Relaxed structures: AlAs0.625P0.375/Al0.3125Ga0.6875As on GaAs(001)

Each layer is strained to the substrate's lattice, and an alloy is one quasirandom cell.

A superlattice of the two layers (Al33As41Ga15P7), relaxed in r2SCAN:
96
Lattice="7.9917 0 0 0 7.9917 0 0 0 33.5474" pbc="T T T"
Al 3.995 3.994 0.649
Al 3.995 0.002 0.664
Al 0.003 4.007 0.665
Al 0.002 7.981 0.678
As 2.006 4.006 2.068
As 5.987 4.005 2.065
As 2.005 7.982 2.09
As 5.987 7.983 2.088
Al 2 2.009 3.475
Al 5.992 2.009 3.474
Al 2.039 5.983 3.508
Al 5.953 5.983 3.506
As 0 2.019 4.885
As 3.996 2.016 4.885
As 0 5.974 4.879
P 3.997 5.974 4.869
Al 3.996 7.94 6.206
Al 0 4.001 6.328
Al 3.996 4.046 6.279
Al 0 7.989 6.255
P 2.014 4.012 7.627
P 5.978 4.012 7.628
As 2.014 7.977 7.633
As 5.978 7.977 7.633
Al 2.047 2.045 8.969
Al 5.945 2.045 8.969
Al 2.002 5.948 9.013
Al 5.99 5.948 9.013
As 0 2.013 10.332
P 3.996 2.015 10.331
P 0 5.976 10.327
P 3.996 5.977 10.33
Al 3.996 7.989 11.629
Al 0 4.045 11.708
Al 3.996 3.999 11.662
Al 0 7.94 11.676
As 2.014 4.013 13.092
As 5.978 4.013 13.092
As 2.015 7.975 13.069
As 5.977 7.974 13.07
Al 1.999 1.994 14.465
Al 5.992 1.994 14.465
Al 2.055 5.998 14.519
Al 5.937 5.998 14.52
As 0 1.994 15.876
As 3.995 1.99 15.877
As 0.001 5.999 15.87
P 3.995 5.997 15.895
Ga 3.994 4.032 17.254
Al 7.99 4.002 17.276
Al 3.995 7.951 17.261
Al 7.991 7.987 17.288
As 2.001 4.002 18.678
As 5.988 4 18.678
As 2.005 7.985 18.681
As 5.985 7.987 18.681
Ga 2.007 1.998 20.091
Al 5.983 1.997 20.085
Ga 2 5.993 20.099
Ga 5.992 5.992 20.097
As 3.997 1.998 21.507
As 7.989 1.999 21.49
As 3.997 5.993 21.508
As 7.991 5.992 21.504
Ga 0.002 0.002 22.91
Ga 0.002 3.994 22.91
Ga 3.994 3.997 22.916
Ga 3.994 7.991 22.916
As 1.998 0.002 24.327
As 5.994 0 24.324
As 1.996 3.994 24.326
As 5.995 3.995 24.323
Al 1.997 2 25.738
Ga 5.993 1.999 25.737
Ga 1.998 5.992 25.732
Ga 5.994 5.992 25.736
As 3.994 1.996 27.15
As 0.002 1.998 27.151
As 0.002 5.994 27.15
As 3.995 5.996 27.151
Al 3.999 0.001 28.566
Al 7.99 -0.001 28.559
Ga 3.997 3.997 28.562
Al 7.988 3.997 28.556
As 1.997 0.002 29.968
As 5.997 0.003 29.972
As 1.994 3.994 29.972
As 5.998 3.992 29.975
Ga 1.994 1.997 31.392
Al 6 1.995 31.39
Ga 2.001 5.996 31.381
Ga 5.993 5.995 31.382
As 4 1.994 32.797
As 7.99 1.996 32.817
As 0.001 5.997 32.797
As 3.996 5.997 32.798
